Relaxed surfaces of BaHf2TiN4 (R-3m)

Miller indices refer to the conventional cell with roughly a = 3.2 Å, c = 33.8 Å. A slab's termination, or an adsorbate's site, needn't be the most stable one. Unless it was free, the lattice is the bulk crystal's, which may come from another functional.

A (0001) slab (2 Ba, 4 Hf, 8 N and 2 Ti atoms, net moment 0.3 μB), relaxed in r2SCAN:
16
Lattice="3.2257 0 0 0 5.5871 0 0 0 27.2834" pbc="T T F"
Ba 0 5.456 8.176
N 1.613 0.874 9.96
N 0 3.776 10.08
Hf 0 1.893 11.026
Hf 1.613 4.634 11.164
N 1.613 2.765 12.426
N 0 0.032 12.455
Ti 1.613 0.931 13.642
Ti 0 3.725 13.642
N 0 1.831 14.828
N 1.613 4.684 14.857
Hf 1.613 2.815 16.119
Hf 0 5.556 16.257
N 0 3.674 17.203
N 1.613 0.989 17.323
Ba 0 1.993 19.108

A (01-18) slab (5 Ba, 10 Hf, 20 N and 5 Ti atoms, net moment 1.1 μB), relaxed in r2SCAN:
40
Lattice="3.2257 0 0 0 13.688 0 0 0 25.9045" pbc="T T F"
Ba 1.613 6.294 7.761
N 0 3.693 7.908
Hf 1.613 2.396 8.189
N 0 0.638 8.36
N 0 8.476 8.51
N 0 11.451 8.543
Hf 1.613 9.905 8.647
Ti 1.613 12.877 8.641
N 1.613 2.336 10.267
Ba 0 4.649 10.454
Hf 0 0.925 10.559
N 1.613 12.965 10.621
Hf 0 8.214 10.72
N 1.613 9.897 10.742
Ti 0 11.423 10.746
N 1.613 6.844 10.819
N 0 0.791 12.711
N 0 11.417 12.947
Hf 1.613 13.052 12.858
Ba 1.613 3.046 12.952
Hf 1.613 6.728 13.046
N 0 8.363 12.958
Ti 1.613 9.89 12.952
N 0 5.3 13.193
N 1.613 12.936 15.086
Ti 0 8.357 15.159
N 1.613 9.882 15.162
Hf 0 11.566 15.185
Hf 0 5.167 15.345
N 1.613 6.814 15.283
Ba 0 1.442 15.45
N 1.613 3.755 15.638
Ti 1.613 6.903 17.264
Hf 1.613 9.875 17.258
N 0 8.328 17.362
N 0 11.304 17.395
N 0 5.454 17.545
Hf 1.613 3.696 17.715
N 0 2.399 17.996
Ba 1.613 13.485 18.144

A (01-15) slab (4 Ba, 8 Hf, 16 N and 4 Ti atoms, net moment 0.6 μB), relaxed in r2SCAN with the first 11 atoms held:
32
Lattice="3.2257 0 0 1.6128 12.3913 0 0 0 26.0838" pbc="T T F"
N 3.226 2.937 11.301
Ti 1.613 1.472 11.712
N 3.226 0.008 12.123
Hf 3.226 10.801 12.479
N 1.613 9.445 12.935
Ba 3.226 7.143 13.006
N 1.613 4.841 13.078
Hf 3.226 3.486 13.533
N 1.613 1.887 13.89
Ti 3.226 0.423 14.301
N 3.226 11.349 14.712
N 1.613 6.579 7.908
Hf 3.226 5.464 8.341
N 1.613 3.759 8.905
Ti 3.226 2.465 9.408
N 1.613 1.025 9.611
Ba 1.613 8.321 9.734
Hf 1.613 11.947 10.075
N 3.226 10.544 10.275
N 3.226 5.924 10.428
Hf 1.613 4.606 10.956
Hf 1.613 9.721 15.049
N 3.226 3.748 15.694
N 3.226 8.38 15.673
Hf 1.613 2.354 15.955
Ba 1.613 5.948 16.162
N 3.226 0.883 16.4
Ti 3.226 11.85 16.612
N 1.613 10.508 17.17
Hf 3.226 9.017 17.649
N 1.613 7.858 18.543
Ba 3.226 6.572 19.991

A (01-15) slab (8 Ba, 16 Hf, 32 N and 8 Ti atoms, net moment 0.1 μB), relaxed in r2SCAN:
64
Lattice="6.4514 0 0 1.6128 12.3913 0 0 0 26.1554" pbc="T T F"
Ba 6.285 7.126 7.122
Ti 4.865 3.278 8.361
N 3.402 2.103 8.518
N 6.291 2.09 8.531
Ba 3.228 9.662 8.526
Hf 4.842 0.447 8.87
Hf 1.62 0.842 8.869
N 1.548 6.751 9.115
N 1.721 11.698 9.074
N 4.737 11.701 9.075
N 4.873 6.851 9.233
Hf 3.213 5.683 9.76
Hf 6.467 5.566 9.904
N 4.824 4.018 10.206
N 1.613 4.002 10.337
Ti 3.167 2.618 10.602
Ti 6.498 2.576 10.635
N 4.845 1.023 10.917
N 1.618 1.091 10.944
Hf 1.624 11.811 11.234
Hf 4.83 11.809 11.229
Ba 1.581 8.301 11.49
Ba 4.845 8.254 11.565
N 3.23 10.46 11.567
N 6.45 10.498 11.632
N 3.227 5.985 11.859
N 6.447 5.971 11.934
Hf 4.824 4.51 12.345
Hf 1.63 4.65 12.406
N 3.206 2.973 12.742
N 6.461 2.967 12.751
Ti 1.61 1.576 12.964
Ti 4.841 1.369 13.191
N 4.858 12.363 13.414
N 8.055 12.369 13.404
Hf 6.434 10.686 13.75
Hf 3.24 10.826 13.811
N 1.617 9.365 14.221
N 4.837 9.351 14.296
N 1.614 4.838 14.523
N 4.835 4.876 14.589
Ba 3.22 7.082 14.59
Ba 6.483 7.035 14.666
Hf 3.235 3.527 14.927
Hf 6.44 3.525 14.921
N 1.607 1.922 15.238
N 4.834 1.854 15.211
Ti 6.405 0.369 15.52
Ti 3.284 0.326 15.554
N 6.451 11.334 15.818
N 3.24 11.318 15.95
Hf 1.597 9.77 16.251
Hf 4.851 9.653 16.396
N 3.192 8.485 16.922
N 6.516 8.585 17.041
N 3.328 3.635 17.08
N 6.343 3.638 17.081
Hf 4.831 2.103 17.287
Hf 1.61 2.498 17.285
N 3.05 0.841 17.638
N 0.161 0.855 17.624
Ba 4.836 5.674 17.63
Ti 3.199 12.058 17.795
Ba 1.779 8.21 19.033

A (01-12) slab (4 Ba, 8 Hf, 16 N and 4 Ti atoms, net moment 1.8 μB), relaxed in r2SCAN:
32
Lattice="3.2257 0 0 0 11.6334 0 0 0 28.4235" pbc="T T F"
N 0 8.337 7.851
Hf 1.613 7.394 8.619
Ba 0 10.411 9.108
N 0 5.996 9.635
Ti 1.613 4.878 10.477
N 1.613 8.49 10.463
N 0 3.557 10.984
Hf 0 7.348 11.388
Hf 1.613 2.154 11.628
N 0 0.868 12.23
N 1.613 5.855 12.168
Ba 1.613 10.378 12.613
Ti 0 4.457 12.98
N 0 8.153 13.39
N 1.613 3.063 13.543
Hf 1.613 6.924 14.131
Hf 0 1.579 14.292
N 0 5.44 14.881
N 1.613 0.35 15.033
Ti 1.613 4.046 15.444
Ba 0 9.759 15.81
N 1.613 7.635 16.193
N 0 2.648 16.256
Hf 0 6.349 16.796
Hf 1.613 1.155 17.036
N 1.613 4.946 17.44
Ti 0 3.625 17.947
N 0 0.013 17.961
N 1.613 2.507 18.789
Ba 1.613 9.725 19.315
Hf 0 1.109 19.804
N 1.613 0.166 20.572
